Relaxed structures from a DFT study of the aqueous cleavage of the In-N bond of [In(OH)3-NH2]⁻ (a cluster model of InN in an alkali) by HF; 3 further explicit waters

They can include metastable forms and fragments. Learned potentials proposed many of the starting structures.

The reactants' complex (1 F, 12 H, 1 In, 1 N and 6 O atoms, charge -1, singlet), relaxed in B3LYP-D4 in a continuum of water:
21
pbc="F F F"
O 1.716 -0.619 -0.414
In -0.361 -0.835 -0.519
O -1.598 0.847 -0.528
O -1.186 -2.742 -0.377
N -0.38 -1.071 -2.822
F 0.479 1.365 2.837
O -0.439 -0.694 1.773
O 2.608 1.347 1.242
O -1.058 2.84 1.245
H 2.098 -0.574 -1.303
H -1.708 1.176 -1.432
H -1.384 -2.945 0.549
H -1.331 -1.203 -3.176
H 0.166 -1.885 -3.118
H 0.01 -0.256 -3.303
H -0.002 -1.45 2.194
H -0.051 0.144 2.22
H 1.851 1.406 1.876
H 2.318 0.643 0.606
H -1.27 2.147 0.568
H -0.478 2.358 1.884

The products' complex (1 F, 12 H, 1 In, 1 N and 6 O atoms, charge -1, singlet), relaxed in B3LYP-D4 in a continuum of water:
21
pbc="F F F"
O -1.509 -0.112 -1.283
In 0.108 -1.432 -0.937
O 1.184 -2.351 -2.493
O -1.221 -3.095 -0.682
N -0.016 0.638 2.358
F 1.39 0.309 -1.199
O 0.894 -1.501 1.041
O 1.074 2.808 -0.627
O -1.424 1.996 0.332
H -2.334 -0.618 -1.252
H 1.895 -1.752 -2.764
H -0.71 -3.916 -0.714
H 0.764 1.216 2.686
H 0.361 -0.246 1.864
H -0.593 1.187 1.674
H 0.557 -2.303 1.469
H 1.224 1.853 -0.881
H -1.523 1.202 -0.275
H 1.09 3.299 -1.461
H -0.59 0.373 3.163
H -0.623 2.446 -0.017

An intermediate (1 F, 12 H, 1 In, 1 N and 6 O atoms, charge -1, singlet), relaxed in B3LYP-D4 in a continuum of water:
21
pbc="F F F"
O 0.195 -1.19 1.261
In -1.187 0.218 0.522
O -3.135 0.219 1.265
O -0.694 1.462 -1.104
N -1.769 -1.395 -1.026
F -0.454 1.676 1.924
O 1.927 0.874 -1.405
O 1.741 -1.854 -0.775
O 2.129 1.954 1.222
H 1.185 -1.644 0.038
H -3.202 0.848 1.998
H -0.673 2.383 -0.803
H -2.498 -1.071 -1.666
H -2.117 -2.247 -0.579
H 1.187 1.877 1.507
H 0.956 1.101 -1.367
H -0.963 -1.664 -1.596
H 0.737 -0.767 1.944
H 1.949 -0.095 -1.238
H 2.135 1.578 0.314
H 2.551 -2.26 -0.435
